Relaxed crystal structures

Pb(SCN)Cl (Pnma), relaxed in r2SCAN+rVV10:
{"group": "Pnma", "cell": {"a": 10.087, "b": 4.187, "c": 9.686}, "sites": [["Pb", "4c", 0.1953, 0.25, 0.0749], ["C", "4c", 0.0189, 0.25, 0.6391], ["N", "4c", 0.1295, 0.25, 0.6008], ["S", "4c", 0.3649, 0.25, 0.8095], ["Cl", "4c", 0.4027, 0.25, 0.3939]]}

Ca(SCN)Cl (Pnma), relaxed in r2SCAN+rVV10:
{"group": "Pnma", "cell": {"a": 9.858, "b": 3.872, "c": 9.799}, "sites": [["Ca", "4c", 0.1879, 0.25, 0.0789], ["C", "4c", 0.0324, 0.25, 0.6423], ["N", "4c", 0.1472, 0.25, 0.6091], ["S", "4c", 0.3733, 0.25, 0.8145], ["Cl", "4c", 0.4012, 0.25, 0.3992]]}

Sc(SCN)Cl2 (Pmc21), relaxed in r2SCAN+rVV10:
{"group": "Pmc2_1", "cell": {"a": 3.646, "b": 6.032, "c": 11.674}, "sites": [["Sc", "2a", 0, 0.8906, 0.178], ["N", "2a", 0, 0.1044, 0.319], ["C", "2a", 0, 0.2258, 0.3978], ["S", "2a", 0, 0.3992, 0.5029], ["Cl", "2b", 0.5, 0.1041, 0.0815], ["Cl", "2b", 0.5, 0.6559, 0.2606]]}

Al(SCN)Cl2 (Pmc21), relaxed in r2SCAN+rVV10:
{"group": "Pmc2_1", "cell": {"a": 3.416, "b": 5.944, "c": 11.139}, "sites": [["Al", "2a", 0, 0.8953, 0.172], ["N", "2a", 0, 0.0861, 0.3069], ["C", "2a", 0, 0.2038, 0.3909], ["S", "2a", 0, 0.3731, 0.5046], ["Cl", "2b", 0.5, 0.1066, 0.0816], ["Cl", "2b", 0.5, 0.6724, 0.2566]]}

Al(SCN)Cl2 (Pm), relaxed in r2SCAN+rVV10:
{"group": "Pm", "cell": {"a": 6.363, "b": 3.407, "c": 6.146, "beta": 114.69}, "sites": [["Al", "1a", 0, 0, 0], ["N", "1a", 0.2529, 0, 0.9122], ["C", "1a", 0.456, 0, 0.0119], ["S", "1a", 0.7264, 0, 0.1914], ["Cl", "1b", 0.1827, 0.5, 0.2865], ["Cl", "1b", 0.8005, 0.5, 0.7381]]}
